Relaxed crystal structures

CdHfF6 (R-3), relaxed in r2SCAN+U:
{"group": "R-3", "cell": {"a": 5.686, "c": 14.719}, "sites": [["Hf", "3a", 0, 0, 0], ["Cd", "3b", 0, 0, 0.5], ["F", "18f", 0.2468, 0.3153, 0.0786]]}

InNbF6 (R-3), relaxed in r2SCAN+U:
{"group": "R-3", "cell": {"a": 5.366, "c": 18.191}, "sites": [["Nb", "3a", 0, 0, 0], ["In", "3b", 0, 0, 0.5], ["F", "18f", 0.2947, 0.2813, 0.0614]]}

AgTaF6 (R-3), relaxed in r2SCAN+U:
{"group": "R-3", "cell": {"a": 5.27, "c": 16.149}, "sites": [["Ta", "3a", 0, 0, 0], ["Ag", "3b", 0, 0, 0.5], ["F", "18f", 0.2942, 0.2946, 0.0688]]}

HgHfF6 (R-3), relaxed in r2SCAN+U:
{"group": "R-3", "cell": {"a": 5.396, "c": 15.48}, "sites": [["Hf", "3a", 0, 0, 0], ["Hg", "3b", 0, 0, 0.5], ["F", "18f", 0.2907, 0.3109, 0.0757]]}
